Relaxed crystal structures

SrSi7P10 (P1), relaxed in r2SCAN:
{"group": "P1", "cell": {"a": 6.181, "b": 8.087, "c": 8.192, "alpha": 106.79, "beta": 99.15, "gamma": 105.15}, "sites": [["Sr", "1a", 0.0001, 0.0031, 0.0008], ["Si", "1a", 0.0427, 0.8234, 0.4479], ["Si", "1a", 0.2335, 0.5835, 0.0865], ["Si", "1a", 0.4199, 0.2964, 0.7407], ["Si", "1a", 0.487, 0.6385, 0.5223], ["Si", "1a", 0.5697, 0.0095, 0.3629], ["Si", "1a", 0.666, 0.3802, 0.1716], ["Si", "1a", 0.9501, 0.4616, 0.6194], ["P", "1a", 0.1028, 0.3513, 0.8181], ["P", "1a", 0.213, 0.7251, 0.6463], ["P", "1a", 0.2797, 0.0921, 0.4571], ["P", "1a", 0.3504, 0.427, 0.2508], ["P", "1a", 0.4422, 0.8459, 0.0812], ["P", "1a", 0.5461, 0.161, 0.914], ["P", "1a", 0.6719, 0.5544, 0.728], ["P", "1a", 0.7572, 0.9046, 0.5581], ["P", "1a", 0.839, 0.2515, 0.3474], ["P", "1a", 0.9153, 0.6388, 0.1644]]}

BaSi7P10 (P1), relaxed in r2SCAN:
{"group": "P1", "cell": {"a": 6.214, "b": 8.15, "c": 8.2, "alpha": 106.81, "beta": 98.73, "gamma": 105.29}, "sites": [["Ba", "1a", -0.0015, 0.0009, -0.0001], ["Si", "1a", 0.0406, 0.825, 0.4481], ["Si", "1a", 0.2352, 0.5859, 0.0878], ["Si", "1a", 0.4147, 0.2986, 0.7394], ["Si", "1a", 0.4861, 0.6428, 0.5235], ["Si", "1a", 0.5692, 0.0113, 0.3634], ["Si", "1a", 0.6652, 0.3833, 0.1723], ["Si", "1a", 0.9464, 0.4643, 0.6194], ["P", "1a", 0.101, 0.3567, 0.8182], ["P", "1a", 0.2084, 0.7262, 0.6455], ["P", "1a", 0.2784, 0.0919, 0.4576], ["P", "1a", 0.3528, 0.4329, 0.2536], ["P", "1a", 0.4498, 0.845, 0.084], ["P", "1a", 0.5443, 0.1679, 0.9136], ["P", "1a", 0.6658, 0.5537, 0.7257], ["P", "1a", 0.7552, 0.9069, 0.5575], ["P", "1a", 0.8352, 0.2548, 0.3485], ["P", "1a", 0.9175, 0.6393, 0.1659]]}

SrGe7P10 (P1), relaxed in r2SCAN:
{"group": "P1", "cell": {"a": 6.339, "b": 8.273, "c": 8.38, "alpha": 106.67, "beta": 99.05, "gamma": 105.18}, "sites": [["Sr", "1a", 0.0014, 0.0024, -0.0018], ["Ge", "1a", 0.0431, 0.8238, 0.4479], ["Ge", "1a", 0.2344, 0.5821, 0.0848], ["Ge", "1a", 0.4198, 0.2932, 0.7395], ["Ge", "1a", 0.4865, 0.6376, 0.5242], ["Ge", "1a", 0.5716, 0.0098, 0.362], ["Ge", "1a", 0.6665, 0.3802, 0.1708], ["Ge", "1a", 0.9501, 0.4596, 0.6205], ["P", "1a", 0.0961, 0.3414, 0.8192], ["P", "1a", 0.216, 0.7297, 0.6548], ["P", "1a", 0.276, 0.0958, 0.4498], ["P", "1a", 0.3438, 0.42, 0.2512], ["P", "1a", 0.4399, 0.8487, 0.0741], ["P", "1a", 0.537, 0.15, 0.9144], ["P", "1a", 0.676, 0.5592, 0.7362], ["P", "1a", 0.7596, 0.9083, 0.5645], ["P", "1a", 0.8489, 0.2507, 0.3442], ["P", "1a", 0.912, 0.6435, 0.1589]]}

SrSi7As10 (P1), relaxed in r2SCAN:
{"group": "P1", "cell": {"a": 6.441, "b": 8.433, "c": 8.544, "alpha": 106.8, "beta": 99.13, "gamma": 105.13}, "sites": [["Sr", "1a", 0.0078, 0.004, 0.0001], ["Si", "1a", 0.0429, 0.8227, 0.4479], ["Si", "1a", 0.2331, 0.5827, 0.0866], ["Si", "1a", 0.4199, 0.2971, 0.7405], ["Si", "1a", 0.4857, 0.6378, 0.522], ["Si", "1a", 0.5701, 0.0095, 0.365], ["Si", "1a", 0.6664, 0.3811, 0.1725], ["Si", "1a", 0.9485, 0.4605, 0.6191], ["As", "1a", 0.0964, 0.3449, 0.8187], ["As", "1a", 0.215, 0.7285, 0.6523], ["As", "1a", 0.276, 0.095, 0.4528], ["As", "1a", 0.3442, 0.4211, 0.2503], ["As", "1a", 0.4427, 0.8473, 0.0791], ["As", "1a", 0.543, 0.1564, 0.914], ["As", "1a", 0.6743, 0.5596, 0.734], ["As", "1a", 0.7596, 0.908, 0.5645], ["As", "1a", 0.8452, 0.2495, 0.3448], ["As", "1a", 0.911, 0.6423, 0.16]]}

CaSi7P10 (P1), relaxed in r2SCAN:
{"group": "P1", "cell": {"a": 6.168, "b": 7.971, "c": 8.288, "alpha": 107.15, "beta": 100.11, "gamma": 103.98}, "sites": [["Ca", "1a", 0.0618, 0.0186, -0.049], ["Si", "1a", 0.0412, 0.8249, 0.444], ["Si", "1a", 0.2241, 0.5844, 0.0891], ["Si", "1a", 0.4347, 0.3003, 0.7473], ["Si", "1a", 0.487, 0.6353, 0.5218], ["Si", "1a", 0.5635, 0.0121, 0.3615], ["Si", "1a", 0.67, 0.3799, 0.1767], ["Si", "1a", 0.9502, 0.4593, 0.6194], ["P", "1a", 0.1138, 0.3532, 0.8202], ["P", "1a", 0.2108, 0.7239, 0.6424], ["P", "1a", 0.2818, 0.0993, 0.465], ["P", "1a", 0.3471, 0.4223, 0.2483], ["P", "1a", 0.4235, 0.8474, 0.0811], ["P", "1a", 0.5674, 0.161, 0.9173], ["P", "1a", 0.6802, 0.5612, 0.733], ["P", "1a", 0.753, 0.9021, 0.5522], ["P", "1a", 0.8422, 0.2476, 0.3498], ["P", "1a", 0.9044, 0.6384, 0.163]]}

BaGe7P10 (P1), relaxed in r2SCAN:
{"group": "P1", "cell": {"a": 6.373, "b": 8.341, "c": 8.388, "alpha": 106.7, "beta": 98.69, "gamma": 105.37}, "sites": [["Ba", "1a", -0.0035, -0.0003, -0.0013], ["Ge", "1a", 0.0409, 0.8252, 0.4479], ["Ge", "1a", 0.2362, 0.5843, 0.0857], ["Ge", "1a", 0.4144, 0.2954, 0.7377], ["Ge", "1a", 0.4858, 0.6422, 0.5253], ["Ge", "1a", 0.5713, 0.0118, 0.3627], ["Ge", "1a", 0.665, 0.3824, 0.1712], ["Ge", "1a", 0.9468, 0.4631, 0.6205], ["P", "1a", 0.094, 0.3469, 0.8186], ["P", "1a", 0.2121, 0.7314, 0.6539], ["P", "1a", 0.2745, 0.0953, 0.4497], ["P", "1a", 0.346, 0.4259, 0.2539], ["P", "1a", 0.448, 0.8478, 0.077], ["P", "1a", 0.5337, 0.1561, 0.9134], ["P", "1a", 0.6701, 0.5587, 0.734], ["P", "1a", 0.7581, 0.911, 0.564], ["P", "1a", 0.8453, 0.2542, 0.3456], ["P", "1a", 0.9139, 0.6429, 0.1601]]}
